Relaxed structures from a DFT study of these cases:
- Cu (Fm-3m)
- pseudomorphic Cu on Re(0001)

They can include metastable forms and reference structures, such as a clean host or a free molecule. Learned potentials proposed many of the starting structures, and made any amorphous part.

Whole layers (CuRe8), relaxed in r2SCAN+rVV10 with the first 2 atoms held:
9
Lattice="2.7515 0 0 1.3758 2.3829 0 0 0 37.6" pbc="T T F"
Re 0 0 2
Re 2.752 1.589 4.226
Re 0 0 6.489
Re 2.752 1.588 8.67
Re 1.377 2.382 10.948
Re 2.753 1.588 13.12
Re 1.377 2.382 15.416
Re 2.753 1.588 17.533
Cu 1.377 2.382 19.638

Whole layers (CuRe8), relaxed in r2SCAN+rVV10 with the first 2 atoms held:
9
Lattice="2.7515 0 0 1.3758 2.3829 0 0 0 37.6" pbc="T T F"
Re 0 0 2
Re 2.752 1.589 4.226
Re 0 0 6.491
Re 2.751 1.588 8.672
Re 1.376 2.383 10.951
Re 2.752 1.588 13.124
Re 1.376 2.382 15.413
Re 2.752 1.588 17.548
Cu 1.376 0.794 19.673

Whole layers (CuRe8), relaxed in PBEsol with the first 2 atoms held:
9
Lattice="2.7509 0 0 1.3755 2.3824 0 0 0 37.5917" pbc="T T F"
Re 0 0 2
Re 2.751 1.588 4.225
Re 0 0 6.479
Re 2.751 1.588 8.661
Re 0 0 10.928
Re 2.751 1.588 13.103
Re 1.376 2.382 15.386
Re 2.751 1.588 17.506
Cu 1.376 2.382 19.602

Whole layers (CuRe8), relaxed in rev-vdW-DF2 with the first 2 atoms held:
9
Lattice="2.7676 0 0 1.3838 2.3968 0 0 0 37.82" pbc="T T F"
Re 0 0 2.012
Re 2.768 1.598 4.251
Re 0 0 6.519
Re 2.768 1.598 8.709
Re 1.384 2.397 10.992
Re 2.768 1.597 13.175
Re 1.384 2.396 15.474
Re 2.768 1.597 17.602
Cu 1.384 2.397 19.732

Whole layers (CuRe8), relaxed in RPBE with the first 2 atoms held:
9
Lattice="2.7849 0 0 1.3924 2.4118 0 0 0 38.0565" pbc="T T F"
Re 0 0 2.024
Re 2.785 1.608 4.278
Re 2.784 0.001 6.563
Re 2.782 1.61 8.77
Re 2.78 0.003 11.072
Re 2.779 1.612 13.27
Re 2.778 0.005 15.591
Re 2.778 1.613 17.73
Cu 2.778 0.005 19.9

Whole layers (Cu2Re8), relaxed in r2SCAN+rVV10 with the first 2 atoms held:
10
Lattice="2.7515 0 0 1.3758 2.3829 0 0 0 37.6" pbc="T T F"
Re 0 0 2
Re 2.752 1.589 4.226
Re 0 0 6.491
Re 2.752 1.589 8.669
Re 0 0 10.953
Re 2.752 1.589 13.12
Re 0 0 15.429
Re 2.752 1.588 17.547
Cu 0 0 19.675
Cu 1.376 0.794 21.542

Whole layers (Cu2Re8), relaxed in r2SCAN+rVV10 with the first 2 atoms held:
10
Lattice="2.7515 0 0 1.3758 2.3829 0 0 0 37.6" pbc="T T F"
Re 0 0 2
Re 2.752 1.589 4.226
Re 1.377 2.382 6.491
Re 2.753 1.587 8.669
Re 1.379 2.381 10.952
Re 2.755 1.587 13.119
Re 1.38 2.381 15.428
Re 2.756 1.586 17.546
Cu 1.38 2.381 19.678
Cu 2.756 1.586 21.553

Whole layers (Cu2Re8), relaxed in PBEsol with the first 2 atoms held:
10
Lattice="2.7509 0 0 1.3755 2.3824 0 0 0 37.5917" pbc="T T F"
Re 0 0 2
Re 2.751 1.588 4.225
Re 1.376 2.38 6.481
Re 2.752 1.585 8.659
Re 1.377 2.378 10.931
Re 2.753 1.583 13.1
Re 1.378 2.376 15.396
Re 2.753 1.581 17.517
Cu 1.379 2.374 19.637
Cu 1.379 0.785 21.506

Whole layers (Cu2Re8), relaxed in rev-vdW-DF2 with the first 2 atoms held:
10
Lattice="2.7676 0 0 1.3838 2.3968 0 0 0 37.82" pbc="T T F"
Re 0 0 2.012
Re 2.768 1.598 4.251
Re 0 0 6.521
Re 2.768 1.598 8.707
Re 0 0 10.995
Re 2.767 1.598 13.172
Re 2.767 0.001 15.484
Re 2.767 1.599 17.612
Cu 2.767 0 19.759
Cu 1.384 0.799 21.665

Whole layers (Cu2Re8), relaxed in RPBE with the first 2 atoms held:
10
Lattice="2.7849 0 0 1.3924 2.4118 0 0 0 38.0565" pbc="T T F"
Re 0 0 2.024
Re 2.785 1.608 4.278
Re 1.393 2.411 6.564
Re 2.785 1.606 8.768
Re 1.393 2.409 11.074
Re 2.785 1.604 13.266
Re 1.393 2.408 15.6
Re 2.786 1.603 17.739
Cu 1.393 2.408 19.925
Cu 1.393 0.8 21.89

Whole layers (Cu3Re8), relaxed in r2SCAN+rVV10 with the first 2 atoms held:
11
Lattice="2.7515 0 0 1.3758 2.3829 0 0 0 37.6" pbc="T T F"
Re 0 0 2
Re 2.752 1.589 4.226
Re 2.751 0 6.491
Re 2.752 1.589 8.67
Re 0 0 10.953
Re 2.752 1.588 13.122
Re 1.377 2.382 15.429
Re 2.753 1.588 17.548
Cu 1.378 2.382 19.679
Cu 1.378 0.793 21.6
Cu 2.754 1.587 23.479

Whole layers (Cu3Re8), relaxed in r2SCAN+rVV10 with the first 2 atoms held:
11
Lattice="2.7515 0 0 1.3758 2.3829 0 0 0 37.6" pbc="T T F"
Re 0 0 2
Re 2.752 1.589 4.226
Re 1.377 2.382 6.491
Re 2.753 1.587 8.67
Re 1.379 2.381 10.954
Re 2.755 1.586 13.123
Re 1.38 2.379 15.43
Re 2.756 1.585 17.549
Cu 1.38 2.379 19.68
Cu 1.379 0.791 21.603
Cu 1.379 2.379 23.485

Whole layers (Cu3Re8), relaxed in PBEsol with the first 2 atoms held:
11
Lattice="2.7509 0 0 1.3755 2.3824 0 0 0 37.5917" pbc="T T F"
Re 0 0 2
Re 2.751 1.588 4.225
Re 0 0 6.48
Re 2.751 1.588 8.659
Re 1.376 2.382 10.93
Re 2.752 1.587 13.102
Re 1.377 2.381 15.395
Re 2.752 1.587 17.517
Cu 1.376 2.382 19.64
Cu 1.376 0.794 21.563
Cu 2.752 1.588 23.44

Whole layers (Cu3Re8), relaxed in rev-vdW-DF2 with the first 2 atoms held:
11
Lattice="2.7676 0 0 1.3838 2.3968 0 0 0 37.82" pbc="T T F"
Re 0 0 2.012
Re 2.768 1.598 4.251
Re 1.387 2.396 6.521
Re 2.772 1.597 8.707
Re 1.39 2.395 10.995
Re 2.775 1.596 13.174
Re 1.394 2.394 15.486
Re 2.779 1.594 17.614
Cu 1.4 2.39 19.765
Cu 1.404 0.789 21.717
Cu 2.79 1.587 23.633

Whole layers (Cu3Re8), relaxed in RPBE with the first 2 atoms held:
11
Lattice="2.7849 0 0 1.3924 2.4118 0 0 0 38.0565" pbc="T T F"
Re 0 0 2.024
Re 2.785 1.608 4.278
Re 1.393 2.411 6.565
Re 2.786 1.606 8.769
Re 1.395 2.409 11.077
Re 2.788 1.604 13.272
Re 1.396 2.407 15.605
Re 2.789 1.603 17.745
Cu 1.396 2.407 19.935
Cu 1.396 0.8 21.95
Cu 2.789 1.604 23.925

Whole layers (CuRe8), relaxed in r2SCAN+rVV10 with the first 2 atoms held:
9
Lattice="2.7515 0 0 1.3758 2.3829 0 0 0 37.6" pbc="T T F"
Re 0 0 2
Re 2.752 1.589 4.226
Re 0 0 6.466
Re 2.752 1.588 8.703
Re 1.377 2.382 10.904
Re 2.753 1.588 13.197
Re 1.378 2.382 15.327
Cu 2.754 1.587 17.488
Re 1.378 2.382 19.595

Whole layers (CuRe8), relaxed in r2SCAN+rVV10 with the first 2 atoms held:
9
Lattice="2.7515 0 0 1.3758 2.3829 0 0 0 37.6" pbc="T T F"
Re 0 0 2
Re 2.752 1.589 4.226
Re 2.751 0.002 6.465
Re 2.752 1.592 8.701
Re 2.752 0.005 10.901
Re 2.752 1.595 13.193
Re 2.752 0.007 15.324
Cu 2.752 1.596 17.483
Re 1.376 0.803 19.59

Whole layers (CuRe8), relaxed in PBEsol with the first 2 atoms held:
9
Lattice="2.7509 0 0 1.3755 2.3824 0 0 0 37.5917" pbc="T T F"
Re 0 0 2
Re 2.751 1.588 4.225
Re 2.751 0.001 6.459
Re 2.751 1.591 8.687
Re 2.751 0.003 10.887
Re 2.751 1.592 13.167
Re 2.751 0.004 15.301
Cu 2.751 1.593 17.454
Re 1.375 0.799 19.552

Whole layers (CuRe8), relaxed in rev-vdW-DF2 with the first 2 atoms held:
9
Lattice="2.7676 0 0 1.3838 2.3968 0 0 0 37.82" pbc="T T F"
Re 0 0 2.012
Re 2.768 1.598 4.251
Re 2.768 0.001 6.497
Re 2.768 1.6 8.737
Re 2.768 0.002 10.947
Re 2.768 1.601 13.242
Re 2.768 0.003 15.384
Cu 2.768 1.601 17.56
Re 1.384 0.803 19.682

Whole layers (CuRe8), relaxed in RPBE with the first 2 atoms held:
9
Lattice="2.7849 0 0 1.3924 2.4118 0 0 0 38.0565" pbc="T T F"
Re 0 0 2.024
Re 2.785 1.608 4.278
Re 2.785 0.001 6.539
Re 2.785 1.61 8.8
Re 2.785 0.002 11.024
Re 2.785 1.611 13.342
Re 2.785 0.003 15.495
Cu 2.785 1.611 17.714
Re 1.392 0.808 19.869
